Relaxed point defects in CuCNS (P63mc)

Each is one defect in a periodic cell, named by the atoms that it adds and removes. Nearby atoms may have rearranged, and its site needn't be the most stable one. Unless it was free, the lattice is the bulk crystal's, which may come from another functional.

Se in place of one S atom (C14Cu14N14S13Se), loosely relaxed in r2SCAN:
56
Lattice="1.8945 9.8439 0 -7.5778 6.5626 0 -1.8945 3.2813 10.9145" pbc="T T T"
Cu -5.676 5.467 -0.001
Cu -1.891 5.456 0.002
Cu -0.016 8.737 0.001
Cu -1.874 12.021 0.001
N 0.001 2.197 1.815
N -5.673 5.476 1.883
N -1.886 5.477 1.885
N -3.786 8.761 1.881
N -0.005 8.757 1.885
N -5.68 12.032 1.88
N -1.892 12.012 1.886
C -7.587 8.745 2.982
C -5.671 5.467 3.053
C -1.904 5.478 3.056
C -0.005 8.741 3.055
C -3.785 8.759 3.051
C -5.679 12.043 3.05
C -1.908 12.01 3.056
S -1.928 5.496 4.709
S -0.015 8.7 4.709
S -3.777 8.751 4.706
S -1.925 12.014 4.71
S -5.693 12.058 4.704
S -3.774 15.303 4.707
Se -7.581 8.746 4.786
Cu -3.789 4.357 5.459
Cu -5.575 7.584 5.497
Cu -1.909 7.662 5.458
Cu -0.134 10.832 5.503
Cu -3.823 10.937 5.456
Cu -7.582 11.084 5.47
Cu -5.668 14.243 5.46
N -1.902 7.669 7.336
N -3.812 10.938 7.345
N -7.574 11.02 7.349
N -5.678 14.236 7.346
N -1.905 14.201 7.34
N -5.617 7.614 7.373
N -0.083 10.889 7.378
C -5.643 7.629 8.543
C -1.894 7.672 8.506
C -3.802 10.938 8.515
C -0.045 10.912 8.548
C -7.563 10.98 8.519
C -5.677 14.232 8.517
C -1.905 14.203 8.51
S -5.679 7.651 10.195
S -1.887 7.661 10.16
S -7.558 10.927 10.17
S -3.801 10.933 10.171
S -5.674 14.228 10.172
S -1.888 14.205 10.164
S -7.569 17.51 10.199
Cu -1.884 5.464 10.847
Cu -5.689 12.047 10.91
Cu -7.581 15.317 10.908

Se in place of one S atom (C14Cu14N14S13Se, charge -2), loosely relaxed in r2SCAN:
56
Lattice="1.8945 9.8439 0 -7.5778 6.5626 0 -1.8945 3.2813 10.9145" pbc="T T T"
Cu -0.043 8.705 0
Cu -5.713 12.024 0.018
Cu -1.876 5.463 0.077
Cu -3.794 8.804 0.074
N -0.395 2.05 1.717
N -5.655 5.472 1.778
N -1.823 5.5 1.949
N -0.084 8.621 1.881
N -3.738 8.822 1.946
N -5.674 11.966 1.897
N -2.097 11.968 1.872
C -0.825 1.815 2.78
C -5.632 5.486 2.952
C -0.017 8.671 3.05
C -2.026 11.99 3.041
C -1.824 5.498 3.121
C -3.726 8.803 3.118
C -5.649 12.025 3.068
Cu 0.582 11.395 4.553
S -3.716 15.368 4.604
S 0.071 8.887 4.683
S -1.801 11.978 4.674
S -5.635 12.091 4.715
S -1.811 5.477 4.766
S -3.732 8.763 4.763
Cu -3.772 4.339 5.367
Cu -5.65 14.327 5.436
Cu -1.744 7.711 5.455
Cu -3.733 10.986 5.474
Cu -5.591 7.666 5.642
Cu -7.427 10.983 5.668
Se -7.57 8.729 6.288
N -1.844 7.673 7.334
N -1.934 14.107 7.258
N -5.588 14.331 7.316
N -3.902 10.963 7.358
N -4.996 7.247 7.479
N -0.776 10.557 7.47
N -7.477 11.728 7.49
C -1.968 14.099 8.428
C -1.869 7.68 8.501
C -3.897 10.932 8.527
C -5.648 14.279 8.483
C -5.246 7.392 8.615
C -0.435 10.715 8.576
C -7.507 11.43 8.624
S -5.717 14.225 10.132
S -1.933 14.151 10.082
S -5.62 7.605 10.217
S -1.902 7.657 10.155
S -3.845 10.913 10.181
S -7.572 10.986 10.218
S -7.612 17.47 10.186
Cu -1.908 5.496 10.815
Cu -7.576 8.725 10.782
Cu -3.809 15.25 10.911

Se in place of one S atom (C14Cu14N14S13Se, charge -1, atomic moments summing to 0.8 μB), loosely relaxed in r2SCAN:
56
Lattice="1.8945 9.8439 0 -7.5778 6.5626 0 -1.8945 3.2813 10.9145" pbc="T T T"
Cu -0.038 8.665 0.004
Cu -5.707 12.042 0.019
Cu -1.867 5.454 0.085
Cu -3.784 8.801 0.079
N -0.45 2.003 1.758
N -5.652 5.489 1.842
N -0.053 8.546 1.88
N -3.731 8.818 1.95
N -5.675 12.004 1.902
N -2.127 12.018 1.874
N -1.819 5.483 1.96
C -0.935 1.712 2.78
C -5.617 5.511 3.013
C -0.002 8.592 3.047
C -2.079 12.043 3.043
C -1.82 5.488 3.131
C -3.702 8.803 3.12
C -5.641 12.063 3.071
Cu 0.333 11.158 4.509
S -5.559 5.53 4.661
S 0.067 8.798 4.684
S -1.877 12.016 4.683
S -5.591 12.149 4.718
S -1.834 5.496 4.776
S -3.662 8.783 4.764
Cu -3.725 4.357 5.442
Cu -5.571 14.36 5.443
Cu -1.769 7.69 5.473
Cu -3.764 10.963 5.49
Cu -5.489 7.646 5.62
Se -7.428 8.858 5.63
Cu -7.444 11.141 5.636
N -1.921 14.143 7.316
N -5.608 14.33 7.321
N -1.837 7.674 7.351
N -0.537 10.669 7.383
N -3.877 10.944 7.364
N -5.165 7.384 7.481
N -7.491 11.535 7.499
C -1.869 7.667 8.519
C -0.28 10.786 8.519
C -3.871 10.917 8.534
C -1.964 14.13 8.485
C -5.666 14.269 8.488
C -5.372 7.492 8.628
C -7.53 11.29 8.644
S -1.95 14.148 10.135
S -5.725 14.21 10.137
S -1.902 7.636 10.174
S -3.852 10.904 10.186
S -7.58 17.49 10.161
S -5.652 7.627 10.252
S -7.583 10.968 10.264
Cu -1.923 5.47 10.868
Cu -7.595 8.737 10.858
Cu -3.833 15.249 10.912
